Relaxed structures from a DFT study of a free-standing 0.82 nm diameter [110] nanowire of Ir (Fm-3m); 10 atoms per repeat

They can include metastable forms, forms that only their symmetry keeps from distorting, and reference structures, such as a clean host or a free molecule. Many lattices were held, and may come from another functional.

A wire (10 Ir atoms), relaxed in PBEsol:
10
Lattice="2.724 0 0 0 18.1 0 0 -9.05 15.6751" pbc="T F F"
Ir 0 4.895 5.649
Ir 1.362 2.695 5.71
Ir 1.362 7.155 5.734
Ir 0 3.384 7.817
Ir 0 7.93 7.792
Ir 1.362 1.12 7.883
Ir 1.362 5.666 7.858
Ir 0 1.895 9.941
Ir 1.362 4.155 10.026
Ir 0 6.355 9.965

A wire (10 Ir atoms), relaxed in r2SCAN:
10
Lattice="2.724 0 0 0 18.1 0 0 -9.05 15.6751" pbc="T F F"
Ir 0 4.892 5.638
Ir 1.362 2.69 5.685
Ir 1.362 7.165 5.724
Ir 0 3.37 7.813
Ir 0 7.951 7.785
Ir 1.362 1.099 7.89
Ir 1.362 5.68 7.862
Ir 0 1.885 9.951
Ir 1.362 4.158 10.037
Ir 0 6.36 9.99

A wire (10 Ir atoms, net moment 2.8 μB), relaxed in r2SCAN:
10
Lattice="2.724 0 0 0 18.1 0 0 -9.05 15.6751" pbc="T F F"
Ir 0 4.896 5.634
Ir 1.362 2.683 5.686
Ir 1.362 7.168 5.724
Ir 0 3.369 7.808
Ir 0 7.955 7.785
Ir 1.362 1.095 7.89
Ir 1.362 5.681 7.867
Ir 0 1.882 9.951
Ir 1.362 4.154 10.041
Ir 0 6.367 9.989
